Relaxed structures from a DFT study of these cases:
- an O vacancy with added Cl near the interface of amorphous Al2O3 on amorphous InGaZnO4
- an O vacancy near the interface of amorphous Al2O3 on amorphous InGaZnO4

They can include metastable forms and reference structures, such as a clean host or a free molecule. Learned potentials proposed many of the starting structures, and made any amorphous part.

A periodic cell (Al52ClGa20In20O157Zn20, charge +2, net moment 1 μB), relaxed in r2SCAN:
270
Lattice="11 0 0 0 11 0 0 0 25.6374" pbc="T T T"
O 7.582 9.486 0.216
O 0.275 9.922 0.236
Ga 8.302 3.739 0.288
In 2.582 3.957 0.485
Zn 6.959 0.257 0.691
Zn 3.552 0.544 0.662
O 5.721 7.19 0.668
O 8.991 5.321 1.044
Ga 5.694 5.302 1.073
In 10.962 6.147 1.141
In 3.582 7.519 1.069
O 1.393 7.725 1.131
In 9.413 9.086 1.051
O 5.861 3.241 1.173
O 3.843 5.397 1.308
O 3.122 2.211 1.635
O 9.081 2.666 1.604
Zn 10.984 2.9 1.626
O 3.327 9.826 1.583
O 0.414 0.978 1.734
Zn 1.454 9.643 1.843
O 0.934 4.477 2.159
O 5.815 0.291 2.356
O 8.769 10.62 2.439
O 9.628 7.532 2.536
Ga 5.769 2.125 2.563
O 6.413 5.572 2.874
Zn 8.462 5.789 2.882
Ga 10.346 0.32 3.058
O 4.308 7.725 3.071
Ga 2.857 2.04 3.423
Zn 8.825 2.888 3.493
O 0.359 9.733 3.482
In 4.248 9.906 3.468
O 1.054 6.727 3.721
O 7.134 2.102 3.822
O 4.609 2.713 3.911
Ga 1.338 4.881 3.941
Zn 5.036 4.71 4.013
Ga 10.719 7.979 3.976
In 7.369 10.919 4.117
O 2.904 0.393 4.182
O 9.338 4.566 4.232
In 6.062 7.376 4.226
O 1.636 3.008 4.344
Zn 2.898 7.109 4.255
O 10.087 1.479 4.469
O 3.218 5.176 4.53
O 5.975 9.431 4.509
Zn 1.548 10.237 5.005
O 7.899 6.947 5.058
O 2.886 8.865 5.054
O 8.76 10.025 5.442
Ga 5.799 2.427 5.488
Zn 0.065 2.957 5.617
O 6.262 4.244 5.593
O 10.627 8.091 5.786
O 0.832 4.863 5.859
In 8.262 5.052 5.925
O 6.717 0.929 5.973
O 4.944 6.899 5.999
In 2.769 3.953 6.275
In 9.745 0.517 6.438
O 4.215 2.323 6.571
In 8.67 8.236 6.63
Zn 0.321 6.499 6.686
O 0.765 10.7 6.715
In 3.859 8.435 6.821
Zn 2.771 0.93 7.02
O 9.689 2.59 7.038
O 1.482 2.428 7.083
O 4.155 10.489 7.24
Zn 5.222 5.673 7.414
O 9.453 6.17 7.372
O 1.721 7.665 7.592
In 6.375 10.797 7.638
O 6.99 8.769 7.759
Ga 0.761 9.264 7.891
O 3.831 4.465 7.99
O 8.475 0.288 8.156
Cl 7.216 4.587 8.273
Ga 4.438 2.709 8.513
O 6.104 1.832 8.647
In 8.189 2.36 8.597
O 10.076 8.972 8.645
In 0.35 2.878 8.779
O 4.182 8.426 8.916
O 3.311 1.175 9.125
Zn 9.367 5.5 9.242
Ga 3.876 10.289 9.159
O 5.501 6.264 9.28
O 1.936 9.703 9.327
Zn 2.433 7.61 9.427
O 10.994 0.977 9.526
O 9.572 3.614 9.689
In 6.279 8.158 9.654
O 5.695 10.369 9.784
O 1.681 3.796 10.048
In 9.389 10.84 10.013
Zn 1.663 0.387 10.204
O 10.972 6.448 10.221
O 8.182 7.079 10.204
Ga 9.868 7.891 10.189
O 4.538 3.408 10.333
Ga 4.533 5.265 10.437
Zn 6.099 1.212 10.544
O 8.074 1.401 10.613
O 3.016 6.469 10.807
Ga 2.92 2.914 11.174
O 9.822 9.331 11.351
In 1.188 5.274 11.572
O 2.189 1.341 11.733
In 9.148 2.751 11.795
O 3.37 9.37 11.834
Zn 7.484 6.274 11.924
O 5.356 5.927 12.026
Ga 4.189 7.532 11.997
O 5.873 8.476 11.975
O 5.212 1.221 12.222
O 10.868 3.705 12.329
O 2.897 4.223 12.446
O 8.134 4.543 12.377
Zn 4.989 10.325 12.414
O 10.146 1.037 12.772
Ga 0.963 1.219 13.084
O 8.293 7.734 13.211
Ga 9.799 8.896 13.156
Ga 2.295 9.115 13.344
O 0.561 8.25 13.387
Zn 4.33 4.875 13.48
O 3.248 7.356 13.532
O 0.662 5.593 13.629
Ga 5.95 2.027 13.665
O 7.818 2.183 13.715
Ga 6.689 8.435 13.768
O 5.898 3.835 13.974
O 1.529 10.722 13.954
Al 0.078 4.015 14.134
Al 7.76 4.078 14.055
O 6.263 10.198 14.059
O 1.022 2.525 14.317
Al 0.688 6.977 14.634
O 9.505 9.918 14.629
In 9.318 1.044 14.798
O 9.43 3.826 14.855
O 7.471 5.591 15.033
O 3.167 9.249 15.108
O 5.752 7.615 15.233
O 4.142 5.704 15.346
Al 3.671 7.523 15.339
O 5.336 1.462 15.355
O 10.235 7.23 15.585
Al 1.994 10.43 15.688
Al 6.189 10.934 15.666
O 3.09 3.416 15.823
Al 5.842 5.717 15.841
O 1.994 6.791 15.76
O 0.678 4.279 16.049
Al 8.674 6.485 16.027
Al 1.428 2.527 16.077
Al 2.47 5.062 16.087
Al 9.864 8.963 16.102
O 7.829 0.328 16.216
O 2.271 1.011 16.308
O 10.544 1.884 16.45
Al 4.614 2.767 16.402
O 8.219 8.227 16.375
O 0.505 9.651 16.381
Al 9.803 3.571 16.676
O 5.763 4.108 16.755
O 5.555 9.755 16.8
Al 6.545 8.227 16.943
O 8.084 2.82 17.245
O 8.941 5.16 17.201
O 3.974 7.67 17.297
O 6.649 6.393 17.384
Al 7.285 4.339 17.625
O 2.748 10.167 17.689
Al 7.903 1.16 17.776
O 4.313 1.945 17.918
O 2.516 5.218 17.859
Al 4.214 9.317 17.853
Al 2.654 1.069 18.143
O 1.547 2.59 18.052
Al 1.007 9.59 18.092
Al 2.745 6.885 18.331
O 10.331 3.521 18.494
O 10.186 9.096 18.535
O 6.495 0.542 18.648
Al 10.897 1.793 18.646
O 1.377 7.949 18.577
O 9.336 0.816 18.746
Al 1.168 4.301 18.652
O 6.77 8.511 18.722
O 0.886 0.213 18.828
O 0.128 5.746 18.937
Al 9.452 5.038 19.234
Al 7.213 6.796 19.158
O 7.483 4.749 19.337
Al 10.695 7.445 19.251
O 8.958 6.839 19.359
Al 5.131 1.53 19.464
O 4.566 9.355 19.636
Al 9.481 10.305 19.649
Al 6.395 9.979 19.797
O 3.348 0.909 19.881
O 3.473 6.749 19.94
O 1.892 4.238 20.343
O 0.449 1.923 20.447
O 5.992 2.815 20.45
O 5.958 6.397 20.355
O 8.004 10.193 20.522
Al 0.987 0.205 20.714
Al 4.855 7.774 20.748
Al 6.155 4.632 20.79
O 2.094 9.773 20.846
O 5.573 0.364 20.878
Al 3.783 10.504 20.943
O 9.768 4.685 20.959
Al 2.968 5.473 21.033
O 0.128 7.473 21.002
O 10.471 10.337 21.067
Al 1.317 2.992 21.481
O 6.207 8.791 21.465
O 4.38 4.581 21.638
Al 6.595 1.664 21.814
Al 0.046 5.737 21.837
Al 1.706 8.218 21.791
O 3.619 8.231 22.018
O 1.807 6.306 22.101
Al 7.598 9.621 22.146
O 8.261 2.333 22.236
O 7.183 4.856 22.302
Al 8.843 4.164 22.39
O 1.004 0.479 22.525
O 2.709 2.449 22.495
O 0.486 4.002 22.638
O 3.88 10.931 22.762
Al 4.151 3.372 22.918
Al 10.613 10.248 22.868
O 7.001 0.111 23.018
O 9.074 9.076 22.983
O 5.617 2.401 23.126
O 9.791 5.948 23.095
Al 2.477 0.852 23.305
O 0.78 8.868 23.269
O 5.026 6.437 23.617
Al 4.161 7.914 23.646
Al 6.582 5.763 23.713
Al 9.279 7.465 23.77
Al 5.36 10.836 23.753
Al 8.693 1.699 23.857
O 10.002 0.528 24.175
O 9.322 3.531 24.177
O 7.582 7.17 24.193
Al 0.104 3.939 24.326
O 5.368 9.129 24.259
O 4.066 3.482 24.683
O 2.83 8.051 24.761
O 2.147 0.535 24.962
Al 5.72 2.654 25.02
Al 1.05 8.408 25.014
O 6.7 4.605 25.09
O 5.208 0.82 25.237
O 7.511 1.958 25.178
O 1.009 5.158 25.195
O 10.276 7.673 25.227
Al 6.567 8.225 25.207
O 0.587 2.583 25.339
Al 0.443 0.751 25.497

A periodic cell (Al52ClGa20In20O157Zn20, charge +2, net moment 1 μB), relaxed in r2SCAN:
270
Lattice="11 0 0 0 11 0 0 0 25.6374" pbc="T T T"
O 7.567 9.486 0.208
O 0.266 9.924 0.236
Ga 8.299 3.74 0.268
In 2.577 3.955 0.476
Zn 6.947 0.257 0.677
Zn 3.543 0.542 0.655
O 5.701 7.2 0.652
Ga 5.685 5.311 1.044
O 8.987 5.328 1.01
In 9.4 9.09 1.029
In 10.956 6.149 1.136
In 3.572 7.523 1.063
O 1.385 7.726 1.136
O 5.85 3.243 1.165
O 3.837 5.393 1.316
O 3.104 2.211 1.633
O 9.073 2.674 1.596
Zn 10.975 2.908 1.613
O 3.302 9.837 1.596
O 0.403 0.983 1.732
Zn 1.43 9.643 1.845
O 0.921 4.479 2.171
O 5.792 0.284 2.347
O 8.748 10.626 2.425
Ga 5.748 2.119 2.545
O 9.597 7.544 2.526
O 6.395 5.602 2.845
Zn 8.427 5.81 2.821
Ga 10.32 0.333 3.043
O 4.27 7.729 3.076
Ga 2.83 2.046 3.419
Zn 8.805 2.903 3.478
O 0.325 9.742 3.486
In 4.215 9.916 3.479
O 0.999 6.728 3.74
O 7.123 2.087 3.8
O 4.585 2.71 3.892
Zn 4.985 4.715 3.938
Ga 1.298 4.883 3.955
Ga 10.671 7.993 3.976
In 7.334 10.914 4.092
O 2.883 0.411 4.205
O 9.326 4.599 4.179
Zn 2.839 7.128 4.234
In 6.004 7.38 4.237
O 1.63 3.015 4.372
O 10.073 1.493 4.465
O 3.188 5.197 4.53
O 5.939 9.44 4.518
O 7.851 6.99 5.05
Zn 1.514 10.261 5
O 2.839 8.875 5.053
O 8.717 10.021 5.425
Ga 5.788 2.443 5.453
O 6.248 4.254 5.466
Zn 0.08 2.939 5.652
In 8.209 5.078 5.833
O 10.575 8.095 5.793
O 0.808 4.866 5.883
O 6.692 0.942 5.97
O 4.908 6.937 6.043
In 2.774 3.987 6.285
In 9.706 0.517 6.405
O 4.218 2.352 6.579
In 8.621 8.247 6.626
Zn 0.266 6.503 6.683
O 0.728 10.722 6.715
In 3.728 8.414 6.857
Zn 2.77 0.959 7.037
O 1.491 2.473 7.141
O 9.699 2.571 7.067
O 4.106 10.468 7.266
O 9.367 6.164 7.353
Zn 5.157 5.794 7.505
O 1.681 7.676 7.588
In 6.317 10.794 7.619
O 6.987 8.781 7.819
Ga 0.745 9.278 7.877
O 3.833 4.494 8.016
O 8.453 0.252 8.132
Cl 7.1 4.444 8.095
Ga 4.439 2.721 8.519
In 8.193 2.301 8.611
O 6.089 1.801 8.669
O 10.083 8.966 8.673
In 0.305 2.964 8.798
O 4.097 8.368 8.957
O 3.305 1.201 9.129
Zn 8.961 5.476 9.153
Ga 3.811 10.256 9.18
O 5.686 6.253 9.337
O 1.893 9.771 9.324
Zn 2.263 7.589 9.542
O 10.907 1.09 9.62
O 9.486 3.678 9.689
In 6.221 8.214 9.69
O 5.63 10.356 9.786
In 9.392 10.773 9.966
O 1.626 3.821 10.143
Zn 1.622 0.489 10.151
Ga 10.014 7.856 10.222
O 4.555 3.422 10.349
O 0.492 6.825 10.335
O 8.365 6.98 10.254
Zn 6.072 1.18 10.549
Ga 4.666 5.27 10.481
O 8.062 1.334 10.607
O 3.184 6.435 10.819
Ga 2.934 2.938 11.195
O 9.814 9.319 11.367
In 1.331 5.374 11.645
O 2.204 1.353 11.726
In 9.118 2.665 11.8
O 3.389 9.35 11.851
Zn 7.557 6.275 11.993
Ga 4.244 7.526 12.014
O 5.912 8.488 11.964
O 5.472 5.92 12.081
O 5.214 1.218 12.237
O 10.788 3.783 12.347
O 8.249 4.53 12.405
O 2.92 4.208 12.512
Zn 4.975 10.327 12.451
O 10.191 1.058 12.793
Ga 1.013 1.194 13.103
O 8.315 7.739 13.229
Ga 9.821 8.908 13.177
O 0.573 8.248 13.43
Ga 2.308 9.086 13.354
Zn 4.381 4.876 13.502
O 3.273 7.317 13.526
O 0.608 5.613 13.636
Ga 5.972 2.014 13.675
O 7.845 2.158 13.699
Ga 6.716 8.439 13.791
O 5.949 3.822 13.96
O 1.567 10.708 13.964
Al 7.794 4.067 14.075
O 6.268 10.197 14.063
Al 0.084 4.037 14.211
O 1.048 2.556 14.278
Al 0.671 6.98 14.682
O 9.525 9.911 14.66
In 9.338 1.026 14.818
O 9.435 3.798 14.884
O 7.494 5.595 15.025
O 3.193 9.227 15.098
O 5.76 7.611 15.228
Al 3.693 7.506 15.344
O 5.351 1.458 15.361
O 4.172 5.691 15.357
O 10.234 7.221 15.649
O 2.017 6.772 15.748
Al 2.031 10.412 15.707
Al 6.194 10.927 15.678
O 3.11 3.408 15.819
Al 5.871 5.71 15.847
O 0.705 4.281 16.029
Al 1.444 2.525 16.069
Al 2.501 5.054 16.099
Al 8.658 6.488 16.078
O 7.834 0.315 16.221
Al 9.874 8.964 16.167
O 2.287 1.011 16.296
O 10.566 1.879 16.425
Al 4.625 2.756 16.415
O 8.208 8.242 16.369
O 0.536 9.638 16.375
Al 9.783 3.534 16.704
O 5.782 4.096 16.752
O 5.551 9.747 16.798
Al 6.543 8.227 16.952
O 8.928 5.123 17.204
O 8.082 2.787 17.254
O 3.985 7.656 17.303
O 6.675 6.394 17.372
Al 7.288 4.304 17.648
O 2.763 10.162 17.664
Al 7.903 1.131 17.791
O 4.318 1.939 17.927
O 2.542 5.207 17.864
Al 4.221 9.303 17.863
O 1.553 2.59 18.044
Al 2.658 1.065 18.145
Al 1.025 9.58 18.09
Al 2.758 6.872 18.353
O 10.329 3.497 18.496
O 10.186 9.087 18.487
O 6.489 0.522 18.649
O 1.395 7.946 18.573
O 9.351 0.795 18.734
Al 10.911 1.784 18.664
Al 1.177 4.305 18.659
O 6.763 8.503 18.724
O 0.903 0.208 18.817
O 0.127 5.739 18.865
Al 9.469 5.045 19.218
Al 7.22 6.789 19.164
O 7.48 4.739 19.345
O 8.96 6.835 19.321
Al 10.713 7.426 19.264
Al 5.127 1.51 19.479
O 4.564 9.342 19.639
Al 9.486 10.279 19.638
Al 6.391 9.965 19.81
O 3.353 0.883 19.88
O 3.475 6.738 19.96
O 0.465 1.916 20.443
O 5.994 2.804 20.447
O 1.889 4.246 20.351
O 5.962 6.391 20.355
O 8.008 10.18 20.512
Al 0.99 0.196 20.714
Al 6.157 4.623 20.793
Al 4.858 7.762 20.758
O 2.077 9.756 20.833
O 5.579 0.352 20.886
O 9.788 4.708 20.94
O 0.119 7.472 20.991
Al 3.767 10.466 20.955
Al 2.961 5.477 21.075
O 10.467 10.347 21.055
Al 1.307 3 21.483
O 6.216 8.784 21.461
O 4.39 4.573 21.64
Al 6.606 1.663 21.812
Al 0.07 5.784 21.821
Al 1.672 8.175 21.768
O 3.622 8.264 22.006
Al 7.605 9.621 22.143
O 8.27 2.34 22.229
O 1.837 6.29 22.165
O 7.196 4.856 22.297
Al 8.877 4.189 22.381
O 1.002 0.471 22.522
O 2.7 2.453 22.495
O 0.454 3.985 22.635
O 3.873 10.938 22.761
Al 4.149 3.365 22.913
Al 10.614 10.239 22.856
O 7.008 0.112 23.016
O 9.075 9.078 22.985
O 5.615 2.392 23.123
O 9.796 5.938 23.093
Al 2.47 0.853 23.302
O 0.776 8.864 23.267
O 5.031 6.456 23.599
Al 4.146 7.925 23.634
Al 6.583 5.768 23.695
Al 5.359 10.845 23.741
Al 8.695 1.704 23.848
Al 9.284 7.461 23.758
O 10.002 0.531 24.173
O 9.317 3.533 24.183
O 7.584 7.171 24.186
O 5.36 9.138 24.246
Al 0.098 3.946 24.323
O 4.064 3.483 24.679
O 2.829 8.062 24.767
O 2.139 0.538 24.96
Al 5.716 2.653 25.012
Al 1.046 8.41 25.005
O 6.689 4.612 25.08
O 5.202 0.82 25.235
O 7.505 1.96 25.17
O 1.008 5.157 25.203
O 10.274 7.672 25.223
Al 6.556 8.227 25.186
O 0.586 2.588 25.338
Al 0.434 0.754 25.488

A periodic cell (Al52ClGa20In20O157Zn20, charge +2, net moment 1 μB), relaxed in r2SCAN:
270
Lattice="11 0 0 0 11 0 0 0 25.6374" pbc="T T T"
O 7.576 9.488 0.2
O 0.267 9.922 0.23
Ga 8.296 3.735 0.268
In 2.572 3.954 0.478
O 5.695 7.197 0.646
Zn 6.946 0.252 0.684
Zn 3.543 0.536 0.658
O 8.989 5.326 0.993
In 9.404 9.089 1.04
Ga 5.681 5.307 1.05
In 10.958 6.145 1.137
In 3.567 7.52 1.069
O 1.383 7.725 1.129
O 5.843 3.236 1.163
O 3.832 5.394 1.304
O 3.095 2.206 1.622
O 9.071 2.674 1.593
Zn 10.972 2.901 1.619
O 3.307 9.818 1.579
O 0.395 0.977 1.728
Zn 1.435 9.644 1.847
O 0.927 4.474 2.155
O 5.783 0.274 2.333
O 8.751 10.618 2.428
Ga 5.756 2.108 2.545
O 9.606 7.531 2.519
O 6.398 5.596 2.837
Zn 8.427 5.799 2.814
Ga 10.323 0.324 3.052
O 4.276 7.718 3.079
Ga 2.835 2.041 3.412
Zn 8.808 2.894 3.486
O 0.33 9.732 3.479
In 4.22 9.905 3.471
O 1.016 6.721 3.717
O 7.135 2.059 3.788
O 4.591 2.694 3.888
Zn 5.004 4.701 3.949
Ga 1.309 4.877 3.945
Ga 10.682 7.978 3.971
In 7.345 10.901 4.106
O 2.873 0.392 4.166
O 9.334 4.597 4.164
O 1.626 3.011 4.349
Zn 2.852 7.118 4.251
In 6.003 7.37 4.257
O 10.074 1.485 4.466
O 3.201 5.185 4.518
O 5.945 9.431 4.507
Zn 1.519 10.255 5.003
O 7.854 6.985 5.055
O 2.848 8.871 5.053
O 6.283 4.225 5.436
O 8.731 10.021 5.441
Ga 5.792 2.429 5.458
Zn 0.088 2.931 5.64
In 8.227 5.072 5.832
O 10.584 8.083 5.78
O 0.818 4.867 5.871
O 6.689 0.924 5.968
O 4.898 6.93 6.059
In 2.782 3.987 6.282
In 9.713 0.518 6.429
O 4.223 2.349 6.576
In 8.634 8.245 6.637
Zn 0.281 6.503 6.687
O 0.734 10.717 6.713
In 3.728 8.425 6.867
O 9.694 2.582 7.049
Zn 2.776 0.96 7.061
O 1.494 2.464 7.113
O 9.382 6.171 7.347
O 4.112 10.473 7.279
Zn 5.142 5.84 7.566
O 1.686 7.681 7.591
In 6.329 10.799 7.639
O 6.987 8.778 7.821
Ga 0.748 9.284 7.89
O 3.841 4.498 8
Cl 7.099 4.476 8.079
O 8.454 0.269 8.155
Ga 4.453 2.735 8.516
In 8.2 2.331 8.612
O 6.103 1.813 8.661
O 10.077 8.977 8.659
In 0.32 2.973 8.779
O 4.107 8.369 8.965
O 3.316 1.207 9.136
Zn 8.966 5.503 9.151
Ga 3.822 10.256 9.199
O 1.9 9.768 9.33
O 5.678 6.248 9.392
Zn 2.254 7.577 9.549
O 10.921 1.084 9.566
O 9.511 3.712 9.655
In 6.233 8.215 9.703
O 5.644 10.37 9.802
In 9.385 10.822 10.007
Zn 1.62 0.487 10.148
O 1.69 3.827 10.055
O 8.347 7.004 10.247
Ga 10.004 7.87 10.205
O 4.58 3.418 10.341
O 0.465 6.814 10.318
Ga 4.642 5.264 10.531
Zn 6.096 1.22 10.555
O 8.084 1.41 10.62
O 3.159 6.439 10.832
Ga 2.939 2.922 11.156
O 9.803 9.327 11.357
In 1.271 5.306 11.617
O 2.196 1.355 11.718
In 9.186 2.764 11.787
O 3.388 9.364 11.842
Zn 7.535 6.275 11.986
Ga 4.22 7.529 12.023
O 5.901 8.488 11.968
O 5.435 5.934 12.124
O 5.22 1.224 12.235
O 10.887 3.761 12.304
O 8.13 4.516 12.385
Zn 4.984 10.334 12.43
O 2.939 4.199 12.462
O 10.16 1.055 12.781
Ga 0.98 1.236 13.077
O 8.31 7.736 13.233
Ga 9.814 8.912 13.162
Ga 2.3 9.116 13.342
O 0.567 8.259 13.419
Zn 4.348 4.86 13.516
O 3.253 7.359 13.545
Ga 5.965 2.018 13.679
O 7.829 2.174 13.736
O 0.727 5.597 13.676
Ga 6.705 8.44 13.781
O 1.544 10.734 13.942
O 5.908 3.818 14.014
Al 0.085 4.024 14.112
Al 7.768 4.064 14.066
O 6.266 10.198 14.063
O 1.025 2.538 14.319
O 9.508 9.921 14.64
Al 0.701 6.99 14.668
In 9.332 1.045 14.802
O 9.447 3.837 14.853
O 7.479 5.588 15.038
O 3.177 9.258 15.11
O 5.758 7.617 15.235
Al 3.68 7.532 15.349
O 5.337 1.454 15.365
O 4.146 5.71 15.36
O 10.243 7.233 15.613
Al 2 10.44 15.675
Al 6.197 10.934 15.672
O 3.094 3.422 15.822
Al 5.849 5.715 15.844
O 2.006 6.809 15.797
Al 8.676 6.489 16.032
Al 1.432 2.533 16.076
O 0.682 4.279 16.081
Al 2.472 5.067 16.094
Al 9.866 8.97 16.121
O 7.837 0.325 16.22
O 2.276 1.016 16.305
Al 4.619 2.771 16.399
O 8.216 8.231 16.372
O 0.517 9.657 16.373
O 10.552 1.885 16.457
Al 9.822 3.581 16.673
O 5.765 4.111 16.768
O 5.562 9.757 16.804
Al 6.545 8.227 16.946
O 8.092 2.823 17.24
O 8.947 5.163 17.207
O 3.989 7.678 17.303
O 6.656 6.396 17.386
Al 7.292 4.338 17.626
O 2.755 10.175 17.693
Al 7.906 1.165 17.774
O 4.315 1.95 17.915
O 2.528 5.218 17.867
Al 4.22 9.325 17.855
Al 2.659 1.074 18.138
O 1.552 2.587 18.055
Al 1.018 9.596 18.081
Al 2.747 6.891 18.32
O 10.335 3.523 18.497
O 10.179 9.096 18.505
O 6.497 0.547 18.648
Al 10.898 1.793 18.636
Al 1.168 4.301 18.639
O 1.377 7.956 18.576
O 9.336 0.817 18.745
O 6.775 8.514 18.725
O 0.882 0.211 18.825
O 0.13 5.749 18.935
Al 9.454 5.038 19.231
Al 7.215 6.797 19.159
Al 10.696 7.448 19.232
O 7.486 4.753 19.338
O 8.962 6.843 19.362
Al 5.131 1.535 19.458
O 4.569 9.361 19.637
Al 9.481 10.302 19.636
Al 6.397 9.983 19.795
O 3.35 0.916 19.877
O 3.472 6.757 19.933
O 1.884 4.239 20.336
O 0.443 1.92 20.443
O 5.988 2.821 20.442
O 5.956 6.4 20.353
O 8.007 10.194 20.519
Al 0.983 0.204 20.707
Al 4.854 7.778 20.747
Al 6.15 4.634 20.783
O 2.098 9.779 20.841
O 5.574 0.369 20.876
Al 3.784 10.513 20.938
O 9.764 4.68 20.957
Al 2.965 5.473 21.014
O 0.13 7.474 20.992
O 10.476 10.317 21.054
Al 1.313 2.992 21.473
O 6.206 8.794 21.464
O 4.371 4.581 21.627
Al 6.588 1.668 21.805
Al 0.038 5.725 21.835
Al 1.713 8.232 21.788
O 3.615 8.23 22.017
O 1.795 6.314 22.076
Al 7.598 9.623 22.143
O 8.254 2.328 22.222
O 7.176 4.854 22.295
Al 8.831 4.153 22.381
O 0.996 0.476 22.518
O 2.702 2.446 22.485
O 0.491 4.007 22.634
O 3.874 10.934 22.754
Al 4.142 3.372 22.908
Al 10.609 10.244 22.861
O 7.003 0.114 23.017
O 9.073 9.072 22.976
O 5.609 2.402 23.117
O 9.788 5.95 23.089
Al 2.469 0.851 23.299
O 0.779 8.868 23.261
O 5.019 6.435 23.6
Al 4.155 7.913 23.645
Al 6.575 5.763 23.703
Al 5.356 10.838 23.744
Al 8.676 1.685 23.843
Al 9.271 7.463 23.769
O 9.992 0.522 24.164
O 9.314 3.525 24.157
O 7.573 7.171 24.186
O 5.36 9.132 24.248
Al 0.094 3.938 24.32
O 4.055 3.484 24.673
O 2.821 8.044 24.755
O 2.138 0.534 24.955
Al 5.707 2.653 25.013
Al 1.043 8.409 25.01
O 6.687 4.605 25.08
O 5.197 0.82 25.227
O 7.5 1.959 25.168
O 1.003 5.156 25.188
O 10.272 7.675 25.219
Al 6.557 8.229 25.197
O 0.574 2.58 25.33
Al 0.434 0.75 25.491
